Relaxed structures: Li2CaAg2P2

Films of Li2CaAg2P2 with (10-11) faces were cut to different thicknesses. Each has the bulk's composition, and bare surfaces. Indices refer to the conventional cell of the ordered crystal (R-3m). The in-plane lattice was held at the bulk's, and all atoms relaxed.

Li2CaAg2P2 (R-3m), relaxed in r2SCAN+D4+SOC:
{"group": "R-3m", "cell": {"a": 4.302, "c": 22.563}, "sites": [["Ag", "6c", 0, 0, 0.4287], ["Ca", "3a", 0, 0, 0], ["Li", "6c", 0, 0, 0.1397], ["P", "6c", 0, 0, 0.2518]]}

The (10-11) surface of Li2CaAg2P2 (R-3m), 3.6 Å film, relaxed in r2SCAN:
7
Lattice="4.3186 0 0 -2.1593 7.6799 0 0 0 16.1272" pbc="T T F"
Ag 2.159 5.005 6.037
P 0 1.39 7.771
Li 2.159 2.569 7.953
Ca 0 7.078 8.064
Li 0 3.906 8.174
P 2.159 5.085 8.357
Ag 0 1.47 10.09

The (10-11) surface of Li2CaAg2P2 (R-3m), 3.6 Å film, relaxed in PBEsol:
7
Lattice="4.2594 0 0 -2.1297 7.6043 0 0 0 16.1272" pbc="T T F"
Ag 2.13 4.895 6.135
P 0 1.364 7.692
Li 2.13 2.533 7.98
Li 0 3.879 8.148
Ca 0 7.008 8.064
P 2.13 5.047 8.436
Ag 0 1.516 9.992

The (10-11) surface of Li2CaAg2P2 (R-3m), 3.6 Å film, relaxed in r2SCAN+D4+SOC:
7
Lattice="4.302 0 0 -2.151 7.624 0 0 0 16.1272" pbc="T T F"
Ag 2.151 4.984 6.091
P 0 1.382 7.714
Li 2.151 2.555 7.902
Ca 0 7.026 8.064
Li 0 3.874 8.225
P 2.151 5.046 8.413
Ag 0 1.445 10.036

The (10-11) surface of Li2CaAg2P2 (R-3m), 7.3 Å film, relaxed in r2SCAN:
14
Lattice="4.3186 0 0 -2.1593 7.6799 0 0 0 19.7674" pbc="T T F"
Ag 2.159 7.316 6.672
Li 0 4.384 6.946
P 0 1.875 7.714
Li 2.159 2.937 7.923
P 2.159 5.381 8.203
Ca 0 7.614 8.672
Ag 0 4.318 9.525
Ag 0 1.555 10.243
Ca 2.159 5.939 11.096
P 2.159 0.492 11.564
Li 2.159 2.936 11.845
P 0 3.998 12.053
Li 0 1.489 12.822
Ag 0 6.237 13.096

The (10-11) surface of Li2CaAg2P2 (R-3m), 7.3 Å film, relaxed in PBEsol:
14
Lattice="4.2594 0 0 -2.1297 7.6043 0 0 0 19.7674" pbc="T T F"
Ag 2.13 7.209 6.706
Li 0 4.302 6.941
P 0 1.826 7.746
Li 2.13 2.879 8.055
P 2.13 5.303 8.234
Ca 0 7.507 8.688
Ag 0 4.282 9.512
Ag 0 1.533 10.255
Ca 2.13 5.912 11.08
P 2.13 0.513 11.534
Li 2.13 2.937 11.712
P 0 3.99 12.021
Li 0 1.514 12.826
Ag 0 6.211 13.061

The (10-11) surface of Li2CaAg2P2 (R-3m), 7.3 Å film, relaxed in r2SCAN+D4+SOC:
14
Lattice="4.302 0 0 -2.151 7.624 0 0 0 19.7674" pbc="T T F"
Ag 2.151 7.257 6.664
Li 0 4.355 6.944
P 0 1.863 7.718
Li 2.151 2.915 7.925
P 2.151 5.342 8.212
Ca 0 7.554 8.671
Ag 0 4.287 9.521
Ag 0 1.543 10.246
Ca 2.151 5.901 11.097
P 2.151 0.488 11.555
Li 2.151 2.915 11.842
P 0 3.967 12.05
Li 0 1.475 12.824
Ag 0 6.197 13.104

The (10-11) surface of Li2CaAg2P2 (R-3m), 10.9 Å film, relaxed in r2SCAN:
21
Lattice="4.3186 0 0 -2.1593 7.6799 0 0 0 23.4076" pbc="T T F"
Ag 2.159 7.162 6.67
Li 0 4.38 7.054
P 0 1.827 7.43
Li 2.159 2.905 7.669
P 2.159 5.342 8.372
Ca 0 7.677 8.594
Ag 0 4.715 9.666
Ag 0 1.728 9.967
Li 2.159 3.363 10.788
P 2.159 0.881 11.292
Ca 2.159 6.475 11.704
P 0 4.39 12.116
Li 0 1.908 12.62
Ag 2.159 3.543 13.441
Ag 2.159 0.556 13.741
Ca 0 5.274 14.814
P 2.159 7.608 15.036
Li 0 2.366 15.738
P 2.159 3.443 15.978
Li 2.159 0.891 16.354
Ag 2.159 5.789 16.738

The (10-11) surface of Li2CaAg2P2 (R-3m), 10.9 Å film, relaxed in PBEsol:
21
Lattice="4.2594 0 0 -2.1297 7.6043 0 0 0 23.4076" pbc="T T F"
Ag 2.13 7.125 6.737
Li 0 4.383 7.047
P 0 1.84 7.507
Li 2.13 2.911 7.808
P 2.13 5.332 8.428
Ca 2.13 0.011 8.659
Ag 0 4.656 9.655
Ag 0 1.735 10.029
Li 2.13 3.344 10.758
P 2.13 0.887 11.323
Ca 2.13 6.412 11.704
P 0 4.332 12.084
Li 0 1.875 12.649
Ag 2.13 3.484 13.379
Ag 2.13 0.563 13.753
Ca 0 5.208 14.749
P 2.13 7.491 14.98
Li 0 2.308 15.6
P 2.13 3.379 15.901
Li 2.13 0.836 16.361
Ag 2.13 5.698 16.671

The (10-11) surface of Li2CaAg2P2 (R-3m), 10.9 Å film, relaxed in r2SCAN+D4+SOC:
21
Lattice="4.302 0 0 -2.151 7.624 0 0 0 23.4076" pbc="T T F"
Ag 2.151 7.102 6.672
Li 0 4.356 7.057
P 0 1.817 7.439
Li 2.151 2.887 7.684
P 2.151 5.306 8.394
Ca 0 7.616 8.6
Ag 0 4.671 9.674
Ag 0 1.715 9.977
Li 2.151 3.342 10.786
P 2.151 0.874 11.289
Ca 2.151 6.428 11.704
P 0 4.359 12.118
Li 0 1.891 12.621
Ag 2.151 3.518 13.431
Ag 2.151 0.562 13.734
Ca 0 5.241 14.808
P 2.151 7.551 15.013
Li 0 2.345 15.723
P 2.151 3.416 15.969
Li 2.151 0.876 16.35
Ag 2.151 5.754 16.736
